Relaxed surfaces of Ti3Al2Si4 (Amm2)

Miller indices refer to the conventional cell with roughly a = 3.6 Å, b = 10.9 Å, c = 13.3 Å. A slab's termination, or an adsorbate's site, needn't be the most stable one. Unless it was free, the lattice is the bulk crystal's, which may come from another functional.

A (133) slab (16 Al, 32 Si and 24 Ti atoms), relaxed in RPBE with the first 36 atoms held:
72
Lattice="8.7446 0 0 1.7399 13.9045 0 0 0 21.8454" pbc="T T F"
Si 2.273 7.001 9.6
Ti 7.448 2.271 9.722
Ti 5.092 6.921 9.702
Ti 2.823 11.576 9.676
Si 8.754 11.582 9.669
Al 1.507 2.244 9.756
Al 4.448 2.241 9.76
Ti 3.03 4.544 9.778
Si 9.015 4.525 9.803
Al 7.876 6.842 9.803
Si 6.703 9.142 9.825
Al 5.607 11.494 9.781
Si 4.451 13.833 9.753
Si 3.586 9.082 9.901
Ti 9.498 9.096 9.884
Si 10.04 13.684 9.944
Si 5.828 4.373 9.996
Ti 7.283 13.679 9.95
Si 2.273 9.875 11.849
Ti 1.083 0.546 11.926
Si 7.014 0.552 11.918
Al 3.867 0.464 12.031
Si 2.711 2.803 12.003
Al 1.507 5.118 12.006
Al 4.448 5.115 12.009
Ti 7.448 5.145 11.971
Ti 3.03 7.418 12.028
Ti 5.092 9.795 11.952
Si 9.015 7.399 12.052
Al 7.876 9.716 12.053
Si 6.703 12.017 12.074
Ti 9.498 11.97 12.133
Ti 5.543 2.649 12.2
Si 8.3 2.654 12.193
Si 5.828 7.247 12.246
Si 3.586 11.957 12.151
Si 2.149 4.067 7.268
Si 8.64 8.636 7.332
Al 6.103 13.161 7.31
Al 7.98 3.905 7.504
Si 3.468 6.19 7.529
Al 5.704 8.515 7.494
Si 4.516 10.821 7.537
Al 3.302 13.197 7.462
Si 5.724 1.509 7.644
Si 0.308 1.562 7.57
Ti 3.039 1.677 7.586
Ti 4.983 4.069 7.61
Si 6.737 6.151 7.567
Ti 2.725 8.722 7.558
Si 9.912 10.79 7.575
Ti 9.085 13.32 7.622
Ti 0.787 6.239 7.712
Ti 7.28 10.782 7.769
Ti 1.078 3.407 14.108
Ti 7.391 7.995 14.141
Ti 5.063 12.671 14.107
Ti 7.891 0.978 14.234
Si 2.954 5.609 14.221
Ti 3.145 10.329 14.189
Si 5.127 0.847 14.269
Al 3.85 3.162 14.295
Si 7.163 3.497 14.313
Ti 5.68 5.552 14.301
Al 1.556 7.886 14.31
Si 9.161 10.171 14.26
Si 2.373 12.813 14.289
Al 7.854 12.379 14.362
Si 1.929 0.995 14.493
Si 8.421 5.635 14.478
Al 4.516 8.013 14.547
Si 5.905 10.241 14.511

A (133) slab (16 Al, 32 Si and 24 Ti atoms), relaxed in RPBE with the first 36 atoms held:
72
Lattice="8.7446 0 0 1.7399 13.9045 0 0 0 21.8454" pbc="T T F"
Si 2.149 4.067 6.018
Si 8.64 8.636 6.082
Al 6.103 13.161 6.06
Al 5.704 8.515 6.244
Al 3.302 13.197 6.212
Si 0.308 1.562 6.32
Ti 3.039 1.677 6.336
Al 7.98 3.905 6.254
Si 3.468 6.19 6.279
Si 6.737 6.151 6.317
Ti 2.725 8.722 6.308
Si 4.516 10.821 6.287
Si 9.912 10.79 6.325
Si 5.724 1.509 6.394
Ti 4.983 4.069 6.36
Ti 9.085 13.32 6.372
Ti 0.787 6.239 6.462
Ti 7.28 10.782 6.519
Si 2.273 7.001 8.35
Ti 2.823 11.576 8.426
Si 8.754 11.582 8.419
Al 1.507 2.244 8.506
Al 4.448 2.241 8.51
Ti 7.448 2.271 8.472
Ti 3.03 4.544 8.528
Ti 5.092 6.921 8.452
Al 5.607 11.494 8.531
Si 4.451 13.833 8.503
Si 9.015 4.525 8.553
Al 7.876 6.842 8.553
Si 6.703 9.142 8.575
Ti 9.498 9.096 8.634
Si 5.828 4.373 8.746
Si 3.586 9.082 8.651
Ti 7.283 13.679 8.7
Si 10.04 13.684 8.694
Ti 1.089 0.48 10.724
Si 6.955 0.474 10.687
Ti 7.458 5.091 10.75
Ti 5.093 9.744 10.728
Si 2.21 9.798 10.655
Al 3.883 0.419 10.8
Si 2.75 2.771 10.754
Al 4.438 5.049 10.772
Al 1.549 5.089 10.806
Ti 3.085 7.387 10.764
Si 9.077 7.366 10.839
Al 7.902 9.667 10.843
Si 6.754 11.988 10.817
Si 8.327 2.634 10.904
Si 3.57 11.912 10.887
Ti 9.536 11.933 10.895
Ti 5.602 2.601 11.023
Si 5.837 7.231 10.998
Ti 5.079 12.62 12.848
Ti 1.098 3.354 12.857
Ti 7.42 7.95 12.903
Ti 3.178 10.292 12.945
Si 5.135 0.79 13.038
Ti 7.916 0.936 12.965
Si 3 5.579 13.008
Si 9.196 10.132 13.043
Al 3.858 3.117 13.065
Si 7.207 3.452 13.069
Ti 5.712 5.506 13.05
Al 1.615 7.848 13.086
Al 7.879 12.333 13.119
Si 2.392 12.767 13.062
Si 8.448 5.587 13.248
Si 1.956 0.945 13.267
Al 4.545 7.972 13.31
Si 5.937 10.198 13.278

A (133) slab (16 Al, 32 Si and 24 Ti atoms), relaxed in RPBE with the first 36 atoms held:
72
Lattice="8.7446 0 0 1.7399 13.9045 0 0 0 21.8454" pbc="T T F"
Al 4.516 8.013 6.048
Si 1.929 0.995 6.102
Si 8.421 5.635 6.117
Si 5.905 10.241 6.084
Al 7.854 12.379 6.233
Si 5.127 0.847 6.327
Al 3.85 3.162 6.3
Si 7.163 3.497 6.283
Ti 5.68 5.552 6.295
Al 1.556 7.886 6.285
Si 9.161 10.171 6.335
Si 2.373 12.813 6.306
Ti 7.891 0.978 6.362
Si 2.954 5.609 6.375
Ti 3.145 10.329 6.407
Ti 1.078 3.407 6.488
Ti 7.391 7.995 6.454
Ti 5.063 12.671 6.488
Si 5.828 7.247 8.35
Ti 5.543 2.649 8.396
Si 8.3 2.654 8.402
Si 3.586 11.957 8.445
Si 9.015 7.399 8.543
Al 7.876 9.716 8.543
Si 6.703 12.017 8.521
Ti 9.498 11.97 8.462
Al 3.867 0.464 8.565
Si 2.711 2.803 8.593
Al 1.507 5.118 8.589
Al 4.448 5.115 8.586
Ti 7.448 5.145 8.624
Ti 3.03 7.418 8.568
Ti 5.092 9.795 8.644
Ti 1.083 0.546 8.67
Si 7.014 0.552 8.677
Si 2.273 9.875 8.746
Si 5.864 4.437 10.625
Si 3.648 9.145 10.711
Ti 9.501 9.152 10.743
Ti 7.265 13.716 10.703
Si 10.075 13.756 10.686
Al 1.454 2.29 10.841
Al 4.437 2.285 10.825
Si 8.991 4.584 10.81
Al 7.825 6.898 10.815
Si 6.656 9.193 10.795
Al 5.55 11.543 10.809
Ti 7.401 2.32 10.894
Ti 3.002 4.588 10.863
Ti 5.054 6.954 10.905
Si 8.761 11.62 10.897
Si 4.419 13.889 10.893
Si 2.288 7.054 10.969
Ti 2.788 11.611 10.958
Ti 7.261 10.831 12.81
Ti 9.525 6.292 12.87
Si 0.281 1.607 13.039
Si 5.694 1.552 12.968
Ti 3.015 1.726 13.008
Ti 4.963 4.109 12.991
Ti 2.705 8.763 13.028
Si 9.882 10.83 13.033
Ti 9.061 13.355 12.974
Al 7.972 3.957 13.108
Si 3.452 6.239 13.08
Si 6.712 6.192 13.058
Al 5.682 8.549 13.129
Si 4.503 10.862 13.068
Al 3.272 13.238 13.171
Si 8.618 8.681 13.269
Al 6.073 13.203 13.308
Si 2.129 4.12 13.355

A (133) slab with H added as an adsorbate (16 Al, 1 H, 32 Si and 24 Ti atoms), relaxed in RPBE with the first 36 atoms held:
73
Lattice="8.7446 0 0 1.7399 13.9045 0 0 0 21.8454" pbc="T T F"
Al 4.516 8.013 6.048
Si 1.929 0.995 6.102
Si 8.421 5.635 6.117
Si 5.905 10.241 6.084
Al 7.854 12.379 6.233
Si 5.127 0.847 6.327
Al 3.85 3.162 6.3
Si 7.163 3.497 6.283
Ti 5.68 5.552 6.295
Al 1.556 7.886 6.285
Si 9.161 10.171 6.335
Si 2.373 12.813 6.306
Ti 7.891 0.978 6.362
Si 2.954 5.609 6.375
Ti 3.145 10.329 6.407
Ti 1.078 3.407 6.488
Ti 7.391 7.995 6.454
Ti 5.063 12.671 6.488
Si 5.828 7.247 8.35
Ti 5.543 2.649 8.396
Si 8.3 2.654 8.402
Si 3.586 11.957 8.445
Si 9.015 7.399 8.543
Al 7.876 9.716 8.543
Si 6.703 12.017 8.521
Ti 9.498 11.97 8.462
Al 3.867 0.464 8.565
Si 2.711 2.803 8.593
Al 1.507 5.118 8.589
Al 4.448 5.115 8.586
Ti 7.448 5.145 8.624
Ti 3.03 7.418 8.568
Ti 5.092 9.795 8.644
Ti 1.083 0.546 8.67
Si 7.014 0.552 8.677
Si 2.273 9.875 8.746
Si 5.863 4.432 10.625
Si 3.646 9.136 10.705
Ti 9.502 9.151 10.745
Ti 7.264 13.713 10.7
Si 10.066 13.739 10.684
Al 1.446 2.297 10.847
Al 4.44 2.283 10.826
Si 8.989 4.585 10.815
Al 7.827 6.896 10.821
Si 6.666 9.192 10.794
Al 5.556 11.536 10.815
Ti 7.399 2.305 10.905
Ti 3.005 4.586 10.862
Ti 5.058 6.957 10.913
Ti 2.801 11.606 10.938
Si 8.769 11.616 10.899
Si 4.392 13.891 10.877
Si 2.287 7.049 10.969
Ti 7.3 10.861 12.828
Ti 9.526 6.292 12.872
Si 5.678 1.528 12.974
Ti 3.006 1.718 12.996
Ti 4.966 4.1 12.992
Ti 2.73 8.749 13.03
Si 9.946 10.816 13.031
Ti 9.061 13.324 12.993
Si 0.269 1.596 13.054
Al 7.972 3.957 13.109
Si 3.457 6.224 13.087
Si 6.707 6.198 13.061
Al 5.704 8.572 13.134
Si 4.477 10.873 13.09
Al 3.229 13.225 13.174
Al 5.992 13.212 13.191
Si 8.634 8.695 13.276
Si 2.131 4.116 13.353
H 7.497 12.445 13.968

A (133) slab with H added as an adsorbate (16 Al, 1 H, 32 Si and 24 Ti atoms), relaxed in RPBE with the first 36 atoms held:
73
Lattice="8.7446 0 0 1.7399 13.9045 0 0 0 21.8454" pbc="T T F"
Si 2.149 4.067 6.018
Si 8.64 8.636 6.082
Al 6.103 13.161 6.06
Al 5.704 8.515 6.244
Al 3.302 13.197 6.212
Si 0.308 1.562 6.32
Ti 3.039 1.677 6.336
Al 7.98 3.905 6.254
Si 3.468 6.19 6.279
Si 6.737 6.151 6.317
Ti 2.725 8.722 6.308
Si 4.516 10.821 6.287
Si 9.912 10.79 6.325
Si 5.724 1.509 6.394
Ti 4.983 4.069 6.36
Ti 9.085 13.32 6.372
Ti 0.787 6.239 6.462
Ti 7.28 10.782 6.519
Si 2.273 7.001 8.35
Ti 2.823 11.576 8.426
Si 8.754 11.582 8.419
Al 1.507 2.244 8.506
Al 4.448 2.241 8.51
Ti 7.448 2.271 8.472
Ti 3.03 4.544 8.528
Ti 5.092 6.921 8.452
Al 5.607 11.494 8.531
Si 4.451 13.833 8.503
Si 9.015 4.525 8.553
Al 7.876 6.842 8.553
Si 6.703 9.142 8.575
Ti 9.498 9.096 8.634
Si 5.828 4.373 8.746
Si 3.586 9.082 8.651
Ti 7.283 13.679 8.7
Si 10.04 13.684 8.694
Si 2.212 9.808 10.649
Ti 1.087 0.484 10.728
Si 6.958 0.481 10.687
Ti 7.46 5.094 10.747
Ti 5.091 9.747 10.735
Al 3.882 0.427 10.8
Si 2.748 2.777 10.758
Al 1.555 5.09 10.805
Al 4.442 5.061 10.773
Ti 3.077 7.394 10.765
Si 9.071 7.364 10.831
Al 7.898 9.669 10.848
Si 6.751 11.994 10.823
Si 8.319 2.636 10.904
Si 3.562 11.915 10.89
Ti 9.528 11.936 10.898
Ti 5.601 2.609 11.023
Si 5.857 7.238 10.962
Ti 5.067 12.634 12.847
Ti 1.093 3.348 12.851
Ti 7.409 7.938 12.917
Si 5.124 0.808 13.046
Ti 7.903 0.952 12.972
Si 2.998 5.611 13.023
Ti 3.15 10.302 12.959
Al 3.857 3.145 13.071
Si 7.193 3.474 13.079
Ti 5.728 5.555 13.052
Al 1.594 7.86 13.086
Si 9.156 10.129 13.076
Al 7.874 12.351 13.128
Si 2.378 12.779 13.063
Si 8.498 5.588 13.209
Si 1.953 0.95 13.273
Al 4.453 8.021 13.255
Si 5.898 10.209 13.296
H 5.949 7.187 14.011

A (133) slab with H added as an adsorbate (16 Al, 1 H, 32 Si and 24 Ti atoms), relaxed in RPBE with the first 36 atoms held:
73
Lattice="8.7446 0 0 1.7399 13.9045 0 0 0 21.8454" pbc="T T F"
Si 2.149 4.067 6.018
Si 8.64 8.636 6.082
Al 6.103 13.161 6.06
Al 5.704 8.515 6.244
Al 3.302 13.197 6.212
Si 0.308 1.562 6.32
Ti 3.039 1.677 6.336
Al 7.98 3.905 6.254
Si 3.468 6.19 6.279
Si 6.737 6.151 6.317
Ti 2.725 8.722 6.308
Si 4.516 10.821 6.287
Si 9.912 10.79 6.325
Si 5.724 1.509 6.394
Ti 4.983 4.069 6.36
Ti 9.085 13.32 6.372
Ti 0.787 6.239 6.462
Ti 7.28 10.782 6.519
Si 2.273 7.001 8.35
Ti 2.823 11.576 8.426
Si 8.754 11.582 8.419
Al 1.507 2.244 8.506
Al 4.448 2.241 8.51
Ti 7.448 2.271 8.472
Ti 3.03 4.544 8.528
Ti 5.092 6.921 8.452
Al 5.607 11.494 8.531
Si 4.451 13.833 8.503
Si 9.015 4.525 8.553
Al 7.876 6.842 8.553
Si 6.703 9.142 8.575
Ti 9.498 9.096 8.634
Si 5.828 4.373 8.746
Si 3.586 9.082 8.651
Ti 7.283 13.679 8.7
Si 10.04 13.684 8.694
Ti 1.103 0.476 10.7
Si 6.998 0.493 10.654
Ti 5.089 9.737 10.728
Si 2.202 9.799 10.652
Si 2.747 2.761 10.751
Al 4.436 5.043 10.771
Al 1.547 5.08 10.816
Ti 7.452 5.088 10.752
Ti 3.076 7.388 10.763
Si 9.064 7.356 10.842
Si 6.738 11.993 10.846
Al 3.892 0.433 10.867
Si 8.343 2.64 10.895
Al 7.902 9.669 10.856
Si 3.569 11.902 10.884
Ti 9.529 11.94 10.899
Ti 5.621 2.595 11.01
Si 5.833 7.222 11
Ti 7.952 0.93 12.914
Ti 1.108 3.339 12.868
Ti 7.411 7.932 12.905
Ti 3.171 10.273 12.942
Ti 5.061 12.591 12.865
Si 2.999 5.582 13.012
Si 2.382 12.745 13.03
Al 3.883 3.129 13.063
Si 7.184 3.408 13.077
Ti 5.707 5.485 13.053
Al 1.596 7.843 13.083
Si 9.181 10.137 13.071
Al 7.881 12.347 13.148
Si 1.957 0.921 13.228
Si 5.258 0.855 13.17
Si 8.429 5.557 13.254
Al 4.538 7.953 13.302
Si 5.931 10.179 13.275
H 4.738 1.62 14.424
